Relaxed structures from a DFT study of an O vacancy near the interface of amorphous Al2O3 on amorphous In3GaZn2O8

They can include metastable forms and reference structures, such as a clean host or a free molecule. Learned potentials proposed many of the starting structures, and made any amorphous part.

A periodic cell (Al52Ga10In30O157Zn20, charge +2), relaxed in r2SCAN:
269
Lattice="11 0 0 0 11 0 0 0 26.1985" pbc="T T T"
O 7.817 9.707 0.222
O 0.354 10.063 0.226
In 8.33 3.467 0.302
In 2.546 3.659 0.647
Zn 3.618 0.278 0.738
O 9.316 5.06 1.026
In 3.356 7.415 1.114
Zn 7.573 0.453 1.202
O 5.909 2.983 1.186
Ga 5.719 4.848 1.167
O 1.293 7.703 1.157
In 9.507 9.042 1.188
O 3.894 5.247 1.342
In 0.137 5.95 1.446
O 9.034 2.061 1.666
Zn 10.966 2.281 1.697
O 3.267 9.657 1.756
O 3.252 1.984 1.901
Zn 1.344 9.82 2.007
O 1.001 3.864 2.269
O 6.001 0.024 2.414
O 9.478 7.393 2.425
O 6.521 5.763 2.578
O 8.883 10.488 2.628
O 0.826 0.722 2.683
Zn 8.456 5.672 2.667
In 5.26 1.923 2.87
O 3.987 7.255 3.083
Zn 4.156 5.203 3.428
Ga 2.325 1.53 3.487
Zn 8.852 2.706 3.519
In 4.347 9.466 3.54
O 0.633 6.449 3.595
O 0.247 9.351 3.632
Ga 10.266 10.965 3.777
O 7.164 1.932 3.95
O 9.429 4.484 3.992
O 4.808 3.547 4.093
Ga 10.243 7.644 4.135
O 3.72 0.462 4.203
In 7.273 10.669 4.221
In 0.668 4.375 4.311
Zn 2.36 7.103 4.303
O 6.172 8.893 4.257
O 10.058 1.569 4.611
In 6.478 6.883 4.613
O 2.699 5.266 4.798
O 1.815 2.566 4.911
O 8.583 7.142 5.031
O 2.997 8.73 5.152
Zn 1.216 9.431 5.389
O 9.027 10.218 5.473
In 6.327 2.93 5.591
O 6.89 5.026 5.652
O 10.902 8.043 5.895
O 6.417 0.48 6.02
Zn 4.369 0.531 6.055
In 9.004 4.971 6.077
O 5.102 6.871 6.217
In 3.117 3.944 6.27
O 0.164 4.842 6.28
In 9.17 1.107 6.494
Zn 1.203 1.586 6.552
O 4.538 2.422 6.57
O 8.121 2.989 6.75
O 1.179 10.651 6.83
In 8.968 8.409 6.868
Zn 0.434 6.542 7.107
In 3.926 8.264 7.104
Zn 5.872 5.485 7.316
O 10.632 2.075 7.489
O 4.321 10.302 7.574
O 9.415 6.396 7.657
O 2.148 2.82 7.762
O 1.836 7.767 7.838
O 7.197 8.717 7.907
In 6.465 10.747 8.023
O 4.177 4.725 8.077
Ga 0.965 9.475 8.21
O 8.399 0.546 8.381
In 4.025 2.535 8.7
O 10.208 9.12 8.739
O 5.965 1.708 8.908
In 7.775 2.791 8.86
O 6.836 4.848 8.901
In 0.384 3.021 9.135
O 4.417 8.024 9.2
Zn 8.663 5.595 9.264
O 9.437 3.844 9.718
Zn 2.294 7.517 9.803
O 1.846 9.636 9.825
In 6.587 8.133 9.857
In 3.99 10.089 9.869
O 3.305 1.048 9.977
In 4.814 5.224 10.059
In 9.265 0.103 10.214
O 6.122 10.175 10.15
O 10.901 1.307 10.338
Ga 10.167 8.06 10.322
O 1.847 3.776 10.385
O 8.514 7.208 10.39
Zn 1.549 0.434 10.649
O 0.535 6.906 10.575
O 4.632 3.261 10.71
Zn 5.945 1.644 10.923
O 7.945 1.686 10.871
O 3.21 6.346 11.053
O 6.018 6.514 11.147
O 9.866 9.52 11.499
Ga 3.001 2.805 11.577
In 1.419 5.349 11.836
In 9.18 2.99 11.88
O 3.735 9.551 12.005
Zn 7.861 6.429 12.146
O 2.112 1.335 12.298
In 4.493 7.495 12.312
O 10.823 4.032 12.39
O 7.925 4.57 12.602
O 5.307 1.24 12.68
O 6.244 8.58 12.695
O 2.907 4.147 12.837
Zn 5.51 10.355 12.817
O 9.989 1.4 13.249
Ga 9.916 8.986 13.294
Ga 0.806 1.467 13.543
O 8.704 7.588 13.489
O 0.62 8.418 13.736
In 2.456 9.498 13.653
O 0.877 5.707 13.993
O 3.396 7.576 14.022
Al 10.926 4.266 14.114
Ga 5.882 2.077 14.186
O 5.664 3.923 14.259
Al 7.51 4.249 14.288
O 7.696 2.44 14.43
Zn 3.832 4.529 14.371
O 1.3 -0.001 14.554
In 7.13 8.521 14.589
O 0.91 2.92 14.67
O 6.323 10.464 14.678
O 9.389 9.94 14.818
Al 0.728 7.12 14.947
O 9.431 4.524 15.026
In 9.117 1.086 15.18
O 7.272 5.742 15.36
O 3.014 9.419 15.765
O 5.23 1.598 15.908
O 4.031 5.801 15.917
O 10.187 7.286 15.868
Al 3.608 7.664 15.868
Al 8.965 5.989 15.967
O 5.589 7.715 15.958
O 2.994 3.555 16.241
O 1.891 6.894 16.226
Al 6.113 0.085 16.287
Al 9.732 8.987 16.323
Al 1.762 10.577 16.25
Al 1.198 2.663 16.404
Al 5.756 5.887 16.389
O 10.375 2.081 16.635
O 8.043 8.501 16.63
Al 2.369 5.211 16.702
O 7.8 0.421 16.777
O 2.056 1.197 16.86
Al 4.545 2.925 16.901
O 0.252 9.772 16.944
O 0.651 4.288 17.076
O 5.735 4.218 17.203
Al 9.766 3.579 17.399
O 5.442 9.893 17.415
Al 6.494 8.308 17.486
O 8.896 5.185 17.553
O 8.024 2.925 17.812
O 3.801 7.79 17.88
O 6.606 6.428 17.975
Al 7.249 4.498 18.117
Al 7.888 1.27 18.317
Al 4.006 9.452 18.336
O 2.512 10.349 18.292
O 4.211 2.133 18.426
O 2.532 5.305 18.462
Al 2.614 1.234 18.648
Al 0.782 9.619 18.678
O 1.401 2.52 18.92
Al 2.674 6.97 18.964
O 6.422 0.685 19.137
Al 1.084 4.359 19.082
O 10.19 3.502 19.2
O 1.304 8.022 19.194
O 6.762 8.574 19.238
O 10.081 9.049 19.225
O 9.272 0.955 19.359
O 0.031 5.758 19.485
Al 10.847 1.855 19.61
O 0.522 0.077 19.73
Al 7.186 6.856 19.693
Al 5.057 1.64 19.943
O 7.467 4.772 19.892
Al 10.628 7.445 19.921
Al 9.406 5.052 19.955
O 8.891 6.822 20.07
O 4.484 9.425 20.144
Al 6.351 10.077 20.197
Al 9.567 10.405 20.204
O 3.349 0.952 20.358
O 3.399 6.817 20.567
O 1.846 4.322 20.933
O 5.912 6.457 20.906
O 7.98 10.258 20.928
O 5.841 2.941 20.979
Al 4.795 7.841 21.274
O 5.567 0.445 21.375
O 0.396 1.869 21.36
Al 6.123 4.727 21.37
Al 3.76 10.576 21.439
Al 0.843 0.131 21.566
O 9.8 4.642 21.642
O 2.071 9.833 21.621
Al 2.933 5.531 21.679
O 0.11 7.436 21.651
O 6.156 8.857 21.941
O 10.284 10.323 21.857
Al 1.383 3.076 22.092
Al 6.472 1.78 22.245
O 4.359 4.678 22.348
Al 1.682 8.136 22.421
Al 0.113 5.721 22.494
Al 7.565 9.671 22.49
O 8.123 2.338 22.668
O 3.654 8.169 22.666
O 1.849 6.308 22.833
O 7.13 4.917 22.945
O 2.761 2.38 23.022
Al 8.781 4.113 22.987
O 0.658 4.026 23.34
O 3.946 10.882 23.268
O 7.087 0.101 23.538
O 0.969 0.368 23.498
Al 4.122 3.391 23.553
Al 10.389 9.995 23.552
O 5.548 2.327 23.684
O 8.716 8.919 23.706
O 9.849 5.811 23.794
Al 2.626 0.824 23.899
O 0.655 8.753 23.902
Al 8.462 1.455 24.21
Al 4.215 7.97 24.303
Al 5.41 10.885 24.27
Al 6.52 5.771 24.427
Al 9.313 7.264 24.477
O 9.785 0.333 24.617
O 9.343 3.343 24.573
O 4.981 6.476 24.63
O 5.565 9.152 24.72
Al 0.069 3.852 24.965
O 7.615 7.076 24.984
Al 7.217 8.778 25.141
O 4.025 3.369 25.332
Al 0.493 0.628 25.393
O 2.861 8.201 25.417
O 2.302 0.663 25.582
O 7.42 1.776 25.62
Al 5.636 2.421 25.622
O 6.635 4.586 25.726
Al 1.001 8.428 25.664
O 5.075 0.72 25.76
O 10.268 7.735 25.842
O 0.382 2.337 25.929
O 1.056 4.936 25.972

A periodic cell (Al52Ga10In30O157Zn20), relaxed in r2SCAN:
269
Lattice="11 0 0 0 11 0 0 0 26.1985" pbc="T T T"
O 0.342 10.057 0.217
O 7.509 9.439 0.283
In 8.361 3.453 0.362
In 2.6 3.772 0.652
Zn 6.939 0.21 0.845
Zn 3.563 0.351 0.769
O 9.341 5.132 0.972
In 3.847 7.607 1.009
O 1.465 7.704 1.125
In 9.394 9.111 1.077
O 5.97 3.002 1.206
Ga 5.763 4.892 1.178
O 3.953 5.207 1.416
In 0.185 6.055 1.386
Zn 0.095 2.439 1.626
O 9.223 2.215 1.741
O 3.266 9.745 1.801
O 3.276 2.05 1.907
Zn 1.351 9.6 1.968
O 1.082 4.008 2.268
O 9.482 7.489 2.391
O 5.876 0.044 2.464
O 0.87 0.807 2.568
O 6.606 5.736 2.602
Zn 8.537 5.725 2.646
O 8.855 10.517 2.572
In 5.258 2 2.897
O 4.039 7.257 3.185
Zn 4.076 5.216 3.433
Ga 10.339 0.114 3.476
Ga 2.325 1.559 3.471
Zn 8.863 2.733 3.546
O 0.598 6.54 3.605
O 0.236 9.445 3.625
In 4.334 9.499 3.577
O 7.157 1.961 3.948
O 9.45 4.515 3.999
Ga 10.197 7.739 4.115
O 3.671 0.496 4.239
O 4.746 3.573 4.176
Zn 2.352 7.167 4.221
In 7.302 10.696 4.18
In 0.656 4.466 4.31
O 6.175 8.936 4.276
In 6.398 6.89 4.545
O 10.038 1.498 4.607
O 2.648 5.329 4.846
O 1.774 2.602 4.885
O 8.54 7.139 4.997
O 2.959 8.774 5.186
Zn 1.169 9.491 5.372
In 6.326 2.909 5.625
O 8.856 10.165 5.602
O 6.85 5.023 5.654
O 10.847 8.102 5.896
O 6.363 0.513 6.003
In 8.962 5.021 6.045
Zn 4.331 0.535 6.064
In 3.138 3.928 6.211
O 0.111 4.859 6.301
O 5.148 6.939 6.267
In 9.164 1.058 6.478
Zn 1.179 1.606 6.512
O 4.524 2.418 6.605
O 8.143 2.982 6.741
In 8.873 8.411 6.848
O 1.194 10.671 6.851
Zn 0.4 6.581 7.059
In 3.888 8.282 7.108
Zn 5.866 5.503 7.314
O 10.624 1.99 7.521
O 4.295 10.323 7.606
O 2.126 2.85 7.731
O 9.365 6.439 7.651
O 1.795 7.781 7.855
O 7.166 8.745 8.003
In 6.437 10.765 8.007
O 4.171 4.739 8.08
Ga 0.935 9.488 8.208
O 8.362 0.568 8.384
In 3.998 2.563 8.7
In 7.781 2.782 8.844
O 10.181 9.168 8.787
O 5.947 1.724 8.907
O 6.83 4.835 8.903
In 0.382 3.035 9.098
Zn 8.641 5.608 9.247
O 4.363 8.055 9.238
O 9.444 3.859 9.698
Zn 2.298 7.513 9.803
O 1.809 9.671 9.834
In 6.562 8.181 9.932
In 3.945 10.128 9.866
O 3.251 1.099 10.004
In 4.832 5.211 10.051
In 9.274 0.077 10.167
O 6.066 10.229 10.193
Ga 10.167 8.058 10.332
O 10.847 1.364 10.389
O 1.843 3.747 10.383
O 8.512 7.207 10.409
O 0.544 6.913 10.602
Zn 1.486 0.448 10.663
O 4.637 3.258 10.718
Zn 5.96 1.637 10.914
O 7.954 1.669 10.868
O 3.21 6.316 11.053
O 6.019 6.503 11.157
O 9.86 9.52 11.513
Ga 3.002 2.75 11.559
In 9.239 2.948 11.838
In 1.434 5.316 11.835
O 3.72 9.544 12.004
Zn 7.882 6.378 12.134
O 2.096 1.296 12.321
In 4.482 7.489 12.294
O 10.842 4.017 12.408
O 7.946 4.521 12.581
O 5.296 1.242 12.677
O 6.242 8.588 12.66
O 2.894 4.082 12.841
Zn 5.509 10.359 12.779
O 9.999 1.397 13.287
Ga 9.91 8.967 13.292
O 8.691 7.568 13.487
Ga 0.818 1.441 13.592
In 2.445 9.48 13.643
O 0.613 8.386 13.727
O 0.905 5.668 14.014
O 3.392 7.543 14.002
Al 10.945 4.231 14.136
Ga 5.875 2.061 14.192
O 5.669 3.907 14.233
Al 7.521 4.217 14.268
Zn 3.834 4.496 14.358
O 7.685 2.415 14.463
In 7.119 8.512 14.57
O 1.295 10.957 14.578
O 0.909 2.885 14.723
O 6.334 10.459 14.662
O 9.39 9.921 14.815
Al 0.734 7.096 14.942
O 9.427 4.505 15.002
In 9.124 1.075 15.201
O 7.265 5.708 15.341
O 3.039 9.394 15.726
Al 3.62 7.642 15.848
O 5.224 1.577 15.915
O 4.029 5.772 15.894
Al 8.956 5.966 15.944
O 10.189 7.256 15.854
O 5.6 7.687 15.931
O 1.9 6.892 16.219
Al 6.125 0.07 16.279
O 2.984 3.528 16.271
Al 9.743 8.961 16.307
Al 1.792 10.533 16.272
Al 5.752 5.855 16.377
Al 1.199 2.646 16.479
O 8.056 8.471 16.619
O 10.364 2.062 16.681
Al 2.351 5.194 16.68
O 7.808 0.399 16.788
O 2.032 1.154 16.882
Al 4.519 2.876 16.941
O 0.256 9.732 16.945
O 0.62 4.31 17.039
O 5.718 4.184 17.209
Al 9.758 3.575 17.405
O 5.469 9.86 17.386
O 8.868 5.16 17.523
Al 6.509 8.284 17.479
O 8.017 2.888 17.835
O 3.826 7.765 17.854
O 6.594 6.414 17.957
Al 7.24 4.462 18.114
O 2.553 10.279 18.226
Al 7.895 1.23 18.343
Al 4.051 9.423 18.328
O 4.186 2.051 18.444
O 2.521 5.306 18.433
Al 2.525 1.157 18.711
Al 0.798 9.638 18.688
O 1.401 2.576 18.832
Al 2.671 6.969 18.928
Al 1.09 4.378 19.089
O 6.444 0.629 19.168
O 10.17 3.501 19.198
O 1.296 8.015 19.164
O 6.781 8.562 19.238
O 10.116 9.105 19.283
O 9.295 0.898 19.382
O 0.021 5.762 19.467
O 0.737 0.203 19.608
Al 10.86 1.86 19.568
Al 7.181 6.831 19.681
O 7.466 4.765 19.875
Al 10.632 7.454 19.914
Al 5.048 1.585 19.961
Al 9.403 5.054 19.96
O 8.893 6.827 20.02
O 4.483 9.4 20.123
Al 6.347 10.022 20.284
Al 9.453 10.368 20.28
O 3.326 0.924 20.397
O 3.399 6.782 20.518
O 1.839 4.315 20.899
O 5.902 6.427 20.874
O 5.857 2.889 20.976
O 7.938 10.213 21.079
Al 4.775 7.802 21.238
O 0.398 1.919 21.306
Al 6.101 4.688 21.348
O 5.54 0.407 21.383
Al 0.897 0.197 21.527
Al 3.757 10.53 21.468
O 9.777 4.672 21.648
O 0.095 7.46 21.635
O 2.054 9.842 21.578
Al 2.904 5.528 21.65
O 10.356 10.394 21.781
O 6.104 8.822 21.931
Al 1.35 3.116 22.095
Al 6.471 1.721 22.281
O 4.341 4.652 22.274
Al 1.656 8.169 22.41
Al 0.042 5.789 22.546
O 3.602 8.209 22.563
O 8.128 2.308 22.683
Al 7.489 9.558 22.659
O 1.827 6.319 22.803
O 7.12 4.878 22.895
O 2.748 2.448 23.02
Al 8.774 4.11 22.997
O 0.596 4.07 23.324
O 3.951 10.922 23.285
O 0.999 0.456 23.441
Al 4.129 3.421 23.541
O 8.864 8.831 23.519
Al 10.338 9.914 23.455
O 7.026 0.1 23.557
O 5.559 2.371 23.693
O 9.737 5.892 23.796
Al 2.632 0.883 23.884
O 0.678 8.805 23.867
Al 8.469 1.417 24.218
Al 4.113 7.921 24.199
Al 5.392 10.803 24.323
Al 6.498 5.718 24.358
O 4.953 6.426 24.353
Al 9.149 7.34 24.53
O 9.784 0.267 24.559
O 9.324 3.352 24.587
O 5.429 9.086 24.697
Al 0.061 3.826 24.962
O 7.47 7.052 25.06
Al 0.499 0.584 25.343
O 4.026 3.367 25.324
O 2.795 8.195 25.284
O 2.321 0.646 25.557
Al 5.681 2.506 25.605
Al 1.033 8.419 25.633
O 7.456 1.742 25.657
O 6.584 4.505 25.659
O 5.167 0.712 25.831
O 10.259 7.753 25.832
O 0.382 2.301 25.856
O 1.049 4.919 25.939
Al 6.382 8.217 25.928

A periodic cell (Al52Ga10In30O157Zn20, charge +2), relaxed in r2SCAN:
269
Lattice="11 0 0 0 11 0 0 0 26.1985" pbc="T T T"
O 0.372 10.15 0.207
In 8.34 3.431 0.309
O 7.404 9.211 0.309
In 2.551 3.73 0.543
Zn 3.539 0.335 0.728
Zn 6.849 0.06 0.783
O 9.293 5.113 0.999
In 9.311 9.066 1.121
O 6.021 3 1.244
In 3.31 7.411 1.167
O 1.259 7.784 1.201
O 3.865 5.261 1.403
In 0.106 6.036 1.446
Zn 0.062 2.542 1.594
O 9.217 2.249 1.752
O 3.234 9.705 1.752
O 3.238 2.063 1.869
Ga 5.592 4.635 1.981
Zn 1.294 9.807 1.979
O 1.1 4.048 2.314
O 9.445 7.47 2.438
O 8.777 10.518 2.542
O 5.853 10.917 2.462
O 0.828 0.852 2.555
O 6.601 5.999 2.641
Zn 8.498 5.726 2.672
In 5.203 1.853 2.865
O 3.842 7.3 3.16
Ga 10.261 0.163 3.426
Ga 2.267 1.646 3.451
Zn 8.784 2.736 3.54
Zn 3.634 5.245 3.457
O 4.951 3.844 3.628
O 0.548 6.538 3.647
O 0.17 9.5 3.627
In 4.279 9.522 3.565
O 7.066 1.952 3.928
O 9.38 4.513 4.052
O 3.68 0.602 4.177
Ga 10.146 7.754 4.154
In 7.249 10.667 4.225
In 0.562 4.455 4.347
Zn 2.208 7.262 4.392
O 6.067 8.936 4.377
O 9.959 1.506 4.593
In 6.395 6.902 4.644
O 1.731 2.652 4.892
O 2.539 5.398 4.978
O 8.514 7.157 5.063
O 2.903 8.877 5.191
Zn 1.08 9.578 5.377
In 6.319 2.922 5.626
O 8.789 10.169 5.638
O 6.808 5.018 5.696
O 10.834 8.12 5.905
O 6.292 0.572 6
Zn 4.278 0.646 6.061
In 8.938 4.996 6.119
O 5.016 6.89 6.264
O 4.418 2.62 6.409
O 0.144 4.868 6.362
In 9.182 1.053 6.507
Zn 1.147 1.631 6.512
In 2.894 4.121 6.487
O 8.12 2.977 6.738
In 8.858 8.419 6.908
O 1.069 10.714 6.876
Zn 0.359 6.615 7.112
In 3.884 8.345 7.116
Zn 5.794 5.502 7.351
O 10.589 2.137 7.469
O 4.248 10.395 7.577
O 9.347 6.424 7.68
O 2.109 2.756 7.812
O 1.794 7.804 7.844
O 7.106 8.731 8.002
In 6.417 10.762 7.981
O 4.099 4.756 8.165
Ga 0.91 9.495 8.224
O 8.352 0.558 8.389
In 4.015 2.54 8.686
O 5.932 1.737 8.822
O 10.155 9.133 8.772
In 7.769 2.782 8.851
O 6.788 4.829 8.906
In 0.334 3.016 9.161
O 4.355 8.11 9.236
Zn 8.595 5.606 9.287
O 9.4 3.859 9.727
Zn 2.296 7.522 9.805
O 1.792 9.666 9.839
In 3.93 10.14 9.889
O 3.246 1.099 10.008
In 6.547 8.217 9.976
In 4.826 5.18 10.131
In 9.22 0.067 10.205
O 6.063 10.287 10.171
Ga 10.157 8.045 10.339
O 10.828 1.313 10.351
O 1.833 3.746 10.385
O 8.49 7.219 10.413
O 0.536 6.898 10.577
Zn 1.473 0.434 10.674
O 4.644 3.213 10.709
Zn 5.938 1.573 10.893
O 7.92 1.673 10.862
O 3.207 6.329 11.055
O 6.013 6.509 11.166
O 9.852 9.511 11.512
Ga 2.997 2.736 11.556
In 1.428 5.313 11.833
In 9.181 2.951 11.884
O 3.716 9.544 12.012
Zn 7.876 6.387 12.147
O 2.078 1.293 12.314
In 4.481 7.494 12.307
O 10.825 4.001 12.393
O 7.914 4.533 12.589
O 6.253 8.606 12.627
O 5.281 1.239 12.681
O 2.917 4.089 12.818
Zn 5.486 10.361 12.822
O 9.987 1.384 13.275
Ga 9.913 8.967 13.298
O 8.691 7.568 13.488
Ga 0.805 1.434 13.587
In 2.44 9.469 13.648
O 0.615 8.374 13.72
O 0.907 5.659 13.997
O 3.396 7.534 14.01
Al 10.938 4.227 14.119
Ga 5.871 2.067 14.186
O 5.666 3.909 14.259
Al 7.517 4.22 14.283
O 7.689 2.412 14.436
Zn 3.829 4.498 14.356
In 7.119 8.497 14.566
O 1.292 10.953 14.573
O 0.906 2.884 14.712
O 6.318 10.429 14.673
O 9.398 9.921 14.818
Al 0.743 7.082 14.936
O 9.427 4.503 14.992
In 9.122 1.074 15.201
O 7.273 5.705 15.359
O 3.046 9.385 15.728
O 10.2 7.244 15.849
O 5.232 1.57 15.911
O 4.038 5.763 15.904
Al 8.969 5.955 15.95
Al 3.626 7.632 15.854
O 5.608 7.679 15.944
O 1.906 6.876 16.218
Al 6.122 0.059 16.281
O 2.988 3.519 16.267
Al 9.753 8.948 16.301
Al 1.794 10.523 16.261
Al 5.76 5.846 16.389
Al 1.206 2.638 16.461
O 8.068 8.463 16.618
O 10.374 2.059 16.681
Al 2.37 5.189 16.692
O 7.805 0.394 16.781
O 2.03 1.142 16.881
Al 4.532 2.876 16.928
O 0.274 9.707 16.94
O 0.639 4.291 17.079
O 5.731 4.178 17.226
Al 9.779 3.565 17.431
O 5.487 9.854 17.414
O 8.896 5.152 17.533
Al 6.529 8.275 17.479
O 8.036 2.882 17.839
O 3.847 7.746 17.873
O 6.621 6.401 17.974
Al 7.264 4.458 18.115
O 2.576 10.26 18.233
Al 7.915 1.223 18.331
Al 4.069 9.4 18.344
O 4.191 2.039 18.429
O 2.554 5.292 18.448
Al 2.54 1.137 18.685
Al 0.823 9.589 18.669
O 1.418 2.548 18.859
Al 2.713 6.946 18.962
Al 1.131 4.352 19.092
O 6.463 0.637 19.179
O 10.176 3.477 19.236
O 1.327 7.98 19.189
O 6.817 8.555 19.241
O 10.143 9.055 19.277
O 9.319 0.873 19.36
O 0.061 5.715 19.547
O 0.747 0.155 19.596
Al 10.877 1.833 19.564
Al 7.216 6.831 19.682
Al 5.045 1.574 19.932
O 7.493 4.724 19.893
Al 10.668 7.421 19.943
Al 9.431 5.025 20.01
O 8.921 6.795 20.053
O 4.528 9.364 20.16
Al 9.497 10.342 20.248
Al 6.382 10.021 20.251
O 3.341 0.891 20.381
O 3.437 6.78 20.563
O 1.935 4.279 20.904
O 5.93 6.409 20.87
O 5.826 2.877 20.986
O 7.97 10.214 21.042
O 0.431 1.869 21.302
Al 6.156 4.677 21.313
Al 4.83 7.787 21.283
O 5.553 0.366 21.381
Al 0.943 0.139 21.461
Al 3.793 10.523 21.46
O 2.115 9.777 21.598
O 9.765 4.68 21.737
Al 2.979 5.496 21.679
O 0.141 7.408 21.671
O 10.401 10.352 21.753
O 6.182 8.761 22
Al 1.414 3.057 22.065
Al 6.468 1.678 22.224
O 4.418 4.684 22.417
Al 1.707 8.105 22.428
Al 0.17 5.714 22.54
Al 7.598 9.539 22.614
O 8.118 2.209 22.659
O 3.689 8.092 22.685
O 7.148 4.845 22.846
O 1.912 6.286 22.82
Al 8.712 3.913 22.923
O 2.798 2.344 22.952
O 0.724 4.023 23.301
O 3.939 10.856 23.289
O 0.98 0.373 23.437
Al 4.157 3.304 23.518
O 8.988 8.854 23.497
Al 10.479 9.991 23.459
O 7.098 0.033 23.564
O 5.526 2.146 23.682
Al 2.611 0.818 23.853
O 0.749 8.767 23.902
O 10.203 5.874 24.028
Al 8.414 1.297 24.219
Al 4.156 8.035 24.34
Al 5.414 10.972 24.294
Al 6.598 5.595 24.402
Al 9.399 7.344 24.43
O 9.32 3.406 24.536
O 9.815 0.296 24.576
O 7.732 6.919 24.82
O 5.406 9.247 24.773
Al 10.992 4.123 24.886
O 5.316 6.788 24.948
O 4.043 3.371 25.283
Al 0.479 0.72 25.371
O 6.642 4.215 25.422
Al 6.59 8.122 25.431
O 2.307 0.744 25.54
O 2.82 8.123 25.454
Al 5.732 2.586 25.63
O 7.477 1.633 25.687
Al 0.97 8.497 25.687
O 0.408 2.479 25.837
O 5.162 0.761 25.882
O 10.234 7.856 25.874
O 1.08 5.048 25.985
